Relaxed structures: CdBr3

In CdBr3, every Cd atom was replaced by Zn or Hg. Each began in the structure of CdBr3, and the atoms and the lattice relaxed within its symmetry.

CdBr3 (C2), relaxed in GAM (VASP):
{"group": "C2", "cell": {"a": 12.699, "b": 6.513, "c": 8.974, "beta": 124.31}, "sites": [["Br", "2a", 0, 0.7423, 0], ["Br", "2b", 0, 0.7482, 0.5], ["Br", "4c", 0.1083, 0.2539, 0.8131], ["Br", "4c", 0.2407, 0.7465, 0.624], ["Cd", "4c", 0.1938, 0.9973, 0.0947]]}

CdBr3 (C2), relaxed in HSE06 (our DFT code):
{"group": "C2", "cell": {"a": 12.905, "b": 6.417, "c": 9.835, "beta": 124.71}, "sites": [["Br", "2a", 0, 0.7702, 0], ["Br", "2b", 0, 0.7247, 0.5], ["Br", "4c", 0.1192, 0.2599, 0.8387], ["Br", "4c", 0.2376, 0.7279, 0.647], ["Cd", "4c", 0.1947, 0.0076, 0.0889]]}

CdBr3 (C2), relaxed in HSE12 (our DFT code):
{"group": "C2", "cell": {"a": 12.892, "b": 6.407, "c": 9.815, "beta": 124.71}, "sites": [["Br", "2a", 0, 0.7705, 0], ["Br", "2b", 0, 0.7247, 0.5], ["Br", "4c", 0.1195, 0.2598, 0.8389], ["Br", "4c", 0.2372, 0.7279, 0.6466], ["Cd", "4c", 0.1947, 0.0075, 0.0891]]}

CdBr3 (C2), relaxed in WC (SIESTA):
{"group": "C2", "cell": {"a": 11.953, "b": 6.376, "c": 8.682, "beta": 121.84}, "sites": [["Br", "2a", 0, 0.7356, 0], ["Br", "2b", 0, 0.7461, 0.5], ["Br", "4c", 0.1046, 0.2498, 0.8057], ["Br", "4c", 0.2488, 0.2528, 0.3582], ["Cd", "4c", 0.1933, 0.9993, 0.0868]]}

ZnBr3 (C2), relaxed in PBEsol (our DFT code) (doubtful):
{"group": "C2", "cell": {"a": 11.726, "b": 5.826, "c": 9.063, "beta": 122.35}, "sites": [["Br", "2a", 0, 0.7622, 0], ["Br", "2b", 0, 0.7286, 0.5], ["Br", "4c", 0.1227, 0.2572, 0.8367], ["Br", "4c", 0.2436, 0.2314, 0.3364], ["Zn", "4c", 0.19, 0.0089, 0.0827]]}

ZnBr3 (C2), relaxed in GAM (VASP):
{"group": "C2", "cell": {"a": 12.179, "b": 6.059, "c": 9.1, "beta": 122.57}, "sites": [["Br", "2a", 0, 0.7678, 0], ["Br", "2b", 0, 0.7323, 0.5], ["Br", "4c", 0.1255, 0.256, 0.8359], ["Br", "4c", 0.2487, 0.2294, 0.3491], ["Zn", "4c", 0.1903, 0.0074, 0.0864]]}

ZnBr3 (C2), relaxed in r2SCAN (our DFT code):
{"group": "C2", "cell": {"a": 11.787, "b": 5.973, "c": 8.842, "beta": 121.59}, "sites": [["Br", "2a", 0, 0.7699, 0], ["Br", "2b", 0, 0.73, 0.5], ["Br", "4c", 0.1267, 0.2547, 0.8356], ["Br", "4c", 0.2456, 0.2299, 0.3445], ["Zn", "4c", 0.1905, 0.0083, 0.0849]]}

ZnBr3 (C2), relaxed in HSE06 (our DFT code):
{"group": "C2", "cell": {"a": 12.165, "b": 6.05, "c": 9.526, "beta": 122.89}, "sites": [["Br", "2a", 0, 0.7871, 0], ["Br", "2b", 0, 0.715, 0.5], ["Br", "4c", 0.1306, 0.2605, 0.8497], ["Br", "4c", 0.2481, 0.7182, 0.6658], ["Zn", "4c", 0.1918, 0.0131, 0.0823]]}

ZnBr3 (C2), relaxed in HSE12 (our DFT code):
{"group": "C2", "cell": {"a": 12.149, "b": 6.036, "c": 9.503, "beta": 122.91}, "sites": [["Br", "2a", 0, 0.7867, 0], ["Br", "2b", 0, 0.7154, 0.5], ["Br", "4c", 0.1307, 0.2602, 0.8495], ["Br", "4c", 0.2479, 0.7187, 0.6655], ["Zn", "4c", 0.1917, 0.0129, 0.0825]]}

ZnBr3 (C2), relaxed in WC (SIESTA):
{"group": "C2", "cell": {"a": 11.762, "b": 5.853, "c": 9.006, "beta": 122.34}, "sites": [["Br", "2a", 0, 0.7521, 0], ["Br", "2b", 0, 0.7346, 0.5], ["Br", "4c", 0.119, 0.2527, 0.8276], ["Br", "4c", 0.2417, 0.2397, 0.3371], ["Zn", "4c", 0.1898, 0.0071, 0.0819]]}

HgBr3 (C2), relaxed in GAM (VASP):
{"group": "C2", "cell": {"a": 12.659, "b": 6.563, "c": 8.934, "beta": 123.23}, "sites": [["Br", "2a", 0, 0.7313, 0], ["Br", "2b", 0, 0.7514, 0.5], ["Br", "4c", 0.1036, 0.2561, 0.8082], ["Br", "4c", 0.2395, 0.7513, 0.6252], ["Hg", "4c", 0.1926, 0.9941, 0.0919]]}

HgBr3 (C2), relaxed in HSE06 (our DFT code) (doubtful: it relaxed to a cell whose proportions differ from the given one's by over 8%):
{"group": "C2", "cell": {"a": 12.953, "b": 6.35, "c": 10.101, "beta": 125.14}, "sites": [["Br", "2a", 0, 0.7581, 0], ["Br", "2b", 0, 0.7295, 0.5], ["Br", "4c", 0.1141, 0.2602, 0.8368], ["Br", "4c", 0.2385, 0.7342, 0.6562], ["Hg", "4c", 0.1944, 0.0047, 0.0863]]}

HgBr3 (C2), relaxed in HSE12 (our DFT code) (doubtful: it relaxed to a cell whose proportions differ from the given one's by over 8%):
{"group": "C2", "cell": {"a": 12.932, "b": 6.34, "c": 10.063, "beta": 125.12}, "sites": [["Br", "2a", 0, 0.7585, 0], ["Br", "2b", 0, 0.7298, 0.5], ["Br", "4c", 0.1144, 0.2598, 0.8367], ["Br", "4c", 0.2382, 0.7344, 0.6556], ["Hg", "4c", 0.1945, 0.0046, 0.0867]]}

HgBr3 (C2), relaxed in WC (SIESTA) (doubtful: it relaxed to a cell whose proportions differ from the given one's by over 8%):
{"group": "C2", "cell": {"a": 11.583, "b": 6.544, "c": 8.212, "beta": 118.0}, "sites": [["Br", "2a", 0, 0.7272, 0], ["Br", "2b", 0, 0.7502, 0.5], ["Br", "4c", 0.1011, 0.2499, 0.7971], ["Br", "4c", 0.2496, 0.2581, 0.3632], ["Hg", "4c", 0.1928, 0.9961, 0.0845]]}

ZnBr3 (C2), held on the lattice of CdBr3, relaxed in PBEsol (our DFT code) (doubtful):
{"group": "C2", "cell": {"a": 12.113, "b": 6.306, "c": 8.899, "beta": 123.05}, "sites": [["Br", "2a", 0, 0.8015, 0], ["Br", "2b", 0, 0.7142, 0.5], ["Br", "4c", 0.1354, 0.259, 0.8405], ["Br", "4c", 0.2488, 0.7127, 0.6542], ["Zn", "4c", 0.1911, 0.0133, 0.0797]]}

ZnBr3 (C2), held on the lattice of CdBr3, relaxed in GAM (VASP):
{"group": "C2", "cell": {"a": 12.706, "b": 6.51, "c": 8.98, "beta": 124.38}, "sites": [["Br", "2a", 0, 0.804, 0], ["Br", "2b", 0, 0.7226, 0.5], ["Br", "4c", 0.1378, 0.2537, 0.8356], ["Br", "4c", 0.2432, 0.715, 0.6427], ["Zn", "4c", 0.1909, 0.0108, 0.0823]]}

ZnBr3 (C2), held on the lattice of CdBr3, relaxed in r2SCAN (our DFT code) (doubtful: it relaxed to a cell whose proportions differ from the given one's by over 8%):
{"group": "C2", "cell": {"a": 12.135, "b": 6.578, "c": 8.42, "beta": 122.15}, "sites": [["Br", "2a", 0, 0.8144, 0], ["Br", "2b", 0, 0.7168, 0.5], ["Br", "4c", 0.1416, 0.2534, 0.834], ["Br", "4c", 0.2457, 0.7109, 0.638], ["Zn", "4c", 0.1924, 0.0129, 0.0827]]}

ZnBr3 (C2), held on the lattice of CdBr3, relaxed in HSE06 (our DFT code) (doubtful: it relaxed to a cell whose proportions differ from the given one's by over 8%):
{"group": "C2", "cell": {"a": 12.929, "b": 6.404, "c": 9.893, "beta": 124.87}, "sites": [["Br", "2a", 0, 0.83, 0], ["Br", "2b", 0, 0.6988, 0.5], ["Br", "4c", 0.1469, 0.2575, 0.8577], ["Br", "4c", 0.2389, 0.7026, 0.6691], ["Zn", "4c", 0.1921, 0.0183, 0.0767]]}

ZnBr3 (C2), held on the lattice of CdBr3, relaxed in HSE12 (our DFT code) (doubtful: it relaxed to a cell whose proportions differ from the given one's by over 8%):
{"group": "C2", "cell": {"a": 12.915, "b": 6.397, "c": 9.864, "beta": 124.85}, "sites": [["Br", "2a", 0, 0.8305, 0], ["Br", "2b", 0, 0.6985, 0.5], ["Br", "4c", 0.1472, 0.2577, 0.858], ["Br", "4c", 0.2385, 0.7023, 0.6683], ["Zn", "4c", 0.1921, 0.0183, 0.0769]]}

ZnBr3 (C2), held on the lattice of CdBr3, relaxed in WC (SIESTA):
{"group": "C2", "cell": {"a": 11.967, "b": 6.369, "c": 8.723, "beta": 121.95}, "sites": [["Br", "2a", 0, 0.79, 0], ["Br", "2b", 0, 0.72, 0.5], ["Br", "4c", 0.13, 0.2556, 0.8298], ["Br", "4c", 0.2481, 0.2209, 0.3473], ["Zn", "4c", 0.1913, 0.0114, 0.079]]}
